Relaxed structures from a DFT study of Ga on Al's site next to interstitial O in Al2O3 (R-3c)

They can include metastable forms, forms that only their symmetry keeps from distorting, and reference structures, such as a clean host or a free molecule. Many lattices were held, and may come from another functional. Learned potentials proposed many of the starting structures, and made any amorphous part.

A supercell with the defect (31 Al, 1 Ga and 49 O atoms), relaxed in r2SCAN:
81
Lattice="4.7596 8.2438 0 9.5191 0 0 4.7596 -2.7479 -8.6642" pbc="T T T"
Al 14.238 0.027 -8.424
Al 11.898 4.12 -8.418
Al 16.673 4.111 -8.429
Ga 9.568 0.018 -8.31
O 5.643 -1.358 -7.577
O 7.807 -0.127 -7.595
O 12.619 -0.103 -7.575
O 14.996 1.496 -7.572
O 10.293 1.559 -7.556
O 8.065 2.735 -7.584
O 12.829 2.756 -7.575
O 10.242 4.018 -7.582
O 15.011 4.016 -7.592
O 17.407 5.592 -7.585
O 10.53 -1.417 -7.485
O 12.568 5.588 -7.519
Al 7.127 1.381 -6.733
Al 11.925 1.389 -6.713
Al 9.516 5.491 -6.742
Al 14.269 5.482 -6.729
Al 9.522 2.76 -6.253
Al 14.283 2.759 -6.263
Al 7.133 -1.387 -6.241
Al 11.914 -1.384 -6.231
O 4.042 -1.496 -5.419
O 8.797 -1.475 -5.421
O 6.409 0.111 -5.41
O 11.179 0.124 -5.408
O 8.6 1.368 -5.429
O 13.366 1.381 -5.413
O 6.41 2.631 -5.411
O 11.169 2.643 -5.419
O 8.788 4.23 -5.415
O 13.561 4.245 -5.426
O 10.963 5.497 -5.409
O 15.747 5.487 -5.393
Al 4.753 -0.004 -4.584
Al 9.529 0.009 -4.569
Al 7.145 4.118 -4.57
Al 11.896 4.133 -4.593
Al 7.135 1.367 -4.085
Al 11.908 1.374 -4.084
Al 9.517 5.486 -4.095
Al 14.289 5.508 -4.102
O 3.318 -0.059 -3.297
O 8.077 0.003 -3.259
O 7.864 2.854 -3.255
O 12.61 2.932 -3.342
O 5.689 4.132 -3.263
O 7.87 5.371 -3.253
O 12.636 5.396 -3.268
O 10.286 6.961 -3.263
O 15.013 6.989 -3.252
O 5.475 1.251 -3.228
O 10.261 1.27 -3.237
O 10.426 4.13 -3.247
Al 4.741 2.802 -2.466
Al 9.506 2.757 -2.402
Al 7.144 6.858 -2.411
Al 11.951 6.854 -2.41
Al 4.845 -0.127 -1.968
Al 9.525 0 -1.927
Al 7.133 4.123 -1.926
Al 11.881 4.127 -1.935
O 3.488 1.696 -1.55
O 6.495 -0.165 -1.104
O 1.639 -0.131 -1.066
O 8.784 1.481 -1.087
O 6.219 2.728 -1.117
O 10.894 2.799 -1.069
O 4.038 4.043 -1.115
O 8.757 4.015 -1.074
O 6.411 5.604 -1.086
O 11.174 5.599 -1.083
O 8.596 6.819 -1.11
O 13.384 6.856 -1.095
O 4.424 1.044 -0.645
Al 4.769 5.507 -0.251
Al 2.25 1.391 -0.219
Al 7.149 1.35 -0.242
Al 9.519 5.488 -0.242

A supercell with the defect (31 Al, 1 Ga and 49 O atoms), relaxed in HSE06:
81
Lattice="4.7596 8.2438 0 9.5191 0 0 4.7596 -2.7479 -8.6642" pbc="T T T"
Al 14.234 0.03 -8.423
Al 11.898 4.12 -8.418
Al 16.674 4.111 -8.428
Ga 9.569 0.017 -8.303
O 5.641 -1.355 -7.576
O 7.811 -0.127 -7.595
O 12.618 -0.102 -7.574
O 14.996 1.497 -7.573
O 10.29 1.556 -7.556
O 8.065 2.735 -7.584
O 12.828 2.757 -7.574
O 10.242 4.018 -7.582
O 15.011 4.016 -7.593
O 17.407 5.593 -7.585
O 10.529 -1.413 -7.485
O 12.569 5.594 -7.528
Al 7.127 1.381 -6.734
Al 11.924 1.39 -6.712
Al 9.515 5.49 -6.743
Al 14.269 5.483 -6.734
Al 9.522 2.76 -6.252
Al 14.283 2.76 -6.263
Al 7.134 -1.386 -6.239
Al 11.913 -1.383 -6.23
O 4.041 -1.495 -5.417
O 8.798 -1.474 -5.423
O 6.408 0.111 -5.411
O 11.18 0.124 -5.406
O 8.6 1.369 -5.429
O 13.365 1.383 -5.413
O 6.41 2.63 -5.412
O 11.169 2.643 -5.419
O 8.788 4.23 -5.416
O 13.56 4.247 -5.429
O 10.964 5.497 -5.412
O 15.746 5.486 -5.394
Al 4.753 -0.002 -4.586
Al 9.529 0.009 -4.57
Al 7.144 4.118 -4.571
Al 11.897 4.132 -4.594
Al 7.134 1.368 -4.084
Al 11.908 1.375 -4.079
Al 9.516 5.485 -4.095
Al 14.29 5.507 -4.102
O 3.321 -0.056 -3.291
O 8.077 0.003 -3.26
O 7.863 2.854 -3.256
O 12.609 2.932 -3.34
O 5.687 4.131 -3.263
O 7.869 5.372 -3.254
O 12.638 5.395 -3.269
O 10.288 6.959 -3.265
O 15.013 6.989 -3.253
O 5.474 1.251 -3.228
O 10.26 1.27 -3.236
O 10.426 4.13 -3.248
Al 4.739 2.8 -2.464
Al 9.505 2.758 -2.404
Al 7.144 6.858 -2.412
Al 11.955 6.851 -2.411
Al 4.852 -0.137 -1.97
Al 9.524 0 -1.926
Al 7.131 4.123 -1.925
Al 11.883 4.126 -1.933
O 3.49 1.694 -1.522
O 6.499 -0.168 -1.103
O 1.635 -0.132 -1.066
O 8.783 1.482 -1.087
O 6.219 2.73 -1.113
O 10.891 2.8 -1.069
O 4.038 4.042 -1.112
O 8.755 4.015 -1.074
O 6.411 5.605 -1.086
O 11.175 5.598 -1.083
O 8.595 6.817 -1.111
O 13.385 6.855 -1.096
O 4.434 1.048 -0.67
Al 4.769 5.507 -0.253
Al 2.237 1.392 -0.216
Al 7.148 1.35 -0.245
Al 9.519 5.487 -0.243

A supercell with the defect (31 Al, 1 Ga and 49 O atoms), relaxed in PBEsol:
81
Lattice="4.7596 8.2438 0 9.5191 0 0 4.7596 -2.7479 -8.6642" pbc="T T T"
Al 14.241 0.024 -8.421
Al 11.898 4.118 -8.416
Al 16.672 4.111 -8.427
Ga 9.568 0.023 -8.3
O 5.648 -1.358 -7.575
O 7.808 -0.127 -7.596
O 12.617 -0.106 -7.576
O 14.996 1.496 -7.572
O 10.293 1.56 -7.558
O 8.066 2.734 -7.585
O 12.831 2.755 -7.575
O 10.241 4.016 -7.582
O 15.01 4.015 -7.591
O 17.405 5.595 -7.585
O 10.527 -1.415 -7.489
O 12.563 5.583 -7.511
Al 7.127 1.38 -6.735
Al 11.926 1.388 -6.715
Al 9.517 5.491 -6.744
Al 14.267 5.482 -6.731
Al 14.284 2.758 -6.261
Al 7.132 -1.387 -6.238
Al 11.916 -1.385 -6.229
Al 9.522 2.76 -6.25
O 4.045 -1.498 -5.421
O 8.798 -1.476 -5.421
O 6.411 0.112 -5.411
O 11.179 0.124 -5.41
O 8.599 1.368 -5.429
O 13.366 1.381 -5.413
O 6.411 2.629 -5.41
O 11.17 2.64 -5.419
O 8.788 4.231 -5.416
O 13.561 4.244 -5.423
O 10.96 5.497 -5.407
O 15.745 5.487 -5.395
Al 4.755 -0.006 -4.587
Al 9.529 0.009 -4.57
Al 7.145 4.118 -4.573
Al 11.894 4.134 -4.595
Al 7.135 1.367 -4.083
Al 11.91 1.372 -4.081
Al 9.516 5.487 -4.091
Al 14.288 5.508 -4.099
O 3.317 -0.067 -3.305
O 8.078 0.003 -3.258
O 7.863 2.855 -3.255
O 12.611 2.931 -3.341
O 5.692 4.135 -3.264
O 7.87 5.37 -3.253
O 12.635 5.393 -3.266
O 10.285 6.964 -3.265
O 15.011 6.99 -3.252
O 5.475 1.25 -3.228
O 10.261 1.268 -3.236
O 10.429 4.128 -3.247
Al 4.748 2.803 -2.467
Al 9.507 2.756 -2.404
Al 7.143 6.858 -2.413
Al 11.947 6.854 -2.411
Al 4.837 -0.115 -1.965
Al 9.525 0.001 -1.924
Al 7.135 4.123 -1.924
Al 11.884 4.123 -1.931
O 3.494 1.687 -1.579
O 6.489 -0.162 -1.104
O 1.642 -0.133 -1.067
O 8.785 1.483 -1.086
O 6.216 2.725 -1.119
O 10.898 2.797 -1.066
O 4.04 4.036 -1.112
O 8.759 4.013 -1.075
O 6.412 5.605 -1.086
O 11.176 5.6 -1.083
O 8.594 6.824 -1.109
O 13.381 6.857 -1.094
O 4.404 1.056 -0.624
Al 4.768 5.506 -0.252
Al 2.263 1.388 -0.22
Al 7.146 1.352 -0.245
Al 9.52 5.488 -0.244

A supercell with the defect (31 Al, 1 Ga and 49 O atoms), relaxed in RPBE:
81
Lattice="4.7596 8.2438 0 9.5191 0 0 4.7596 -2.7479 -8.6642" pbc="T T T"
Al 14.24 0.025 -8.421
Al 11.898 4.118 -8.416
Al 16.672 4.111 -8.428
Ga 9.567 0.025 -8.296
O 5.641 -1.357 -7.575
O 7.802 -0.124 -7.594
O 12.619 -0.101 -7.576
O 14.997 1.494 -7.572
O 10.3 1.565 -7.558
O 8.062 2.733 -7.585
O 12.827 2.756 -7.575
O 10.243 4.021 -7.582
O 15.012 4.019 -7.592
O 17.408 5.59 -7.585
O 10.528 -1.42 -7.484
O 12.563 5.579 -7.509
Al 7.125 1.382 -6.734
Al 11.929 1.389 -6.713
Al 9.516 5.491 -6.744
Al 14.266 5.481 -6.73
Al 14.284 2.759 -6.261
Al 7.131 -1.387 -6.236
Al 11.917 -1.385 -6.228
Al 9.523 2.762 -6.25
O 4.043 -1.494 -5.421
O 8.796 -1.471 -5.422
O 6.408 0.109 -5.41
O 11.178 0.121 -5.41
O 8.604 1.368 -5.431
O 13.371 1.381 -5.413
O 6.409 2.633 -5.41
O 11.169 2.645 -5.418
O 8.786 4.228 -5.416
O 13.56 4.242 -5.424
O 10.963 5.497 -5.407
O 15.749 5.486 -5.394
Al 4.755 -0.005 -4.588
Al 9.53 0.009 -4.57
Al 7.146 4.118 -4.572
Al 11.895 4.134 -4.596
Al 7.135 1.367 -4.083
Al 11.91 1.373 -4.081
Al 9.516 5.486 -4.091
Al 14.289 5.508 -4.1
O 3.313 -0.068 -3.306
O 8.075 0.004 -3.26
O 7.867 2.851 -3.256
O 12.615 2.931 -3.345
O 5.689 4.135 -3.263
O 7.872 5.373 -3.253
O 12.638 5.398 -3.268
O 10.288 6.959 -3.265
O 15.014 6.987 -3.252
O 5.477 1.253 -3.229
O 10.265 1.272 -3.236
O 10.425 4.129 -3.247
Al 4.749 2.802 -2.466
Al 9.507 2.756 -2.403
Al 7.142 6.856 -2.413
Al 11.949 6.854 -2.412
Al 4.838 -0.118 -1.969
Al 9.525 0.001 -1.924
Al 7.135 4.123 -1.925
Al 11.884 4.124 -1.933
O 3.488 1.685 -1.578
O 6.491 -0.159 -1.106
O 1.639 -0.131 -1.066
O 8.784 1.479 -1.086
O 6.222 2.723 -1.122
O 10.901 2.799 -1.065
O 4.038 4.043 -1.116
O 8.757 4.016 -1.074
O 6.41 5.601 -1.087
O 11.174 5.597 -1.084
O 8.597 6.82 -1.111
O 13.385 6.857 -1.095
O 4.405 1.041 -0.623
Al 4.768 5.508 -0.253
Al 2.259 1.387 -0.218
Al 7.147 1.351 -0.245
Al 9.52 5.488 -0.245
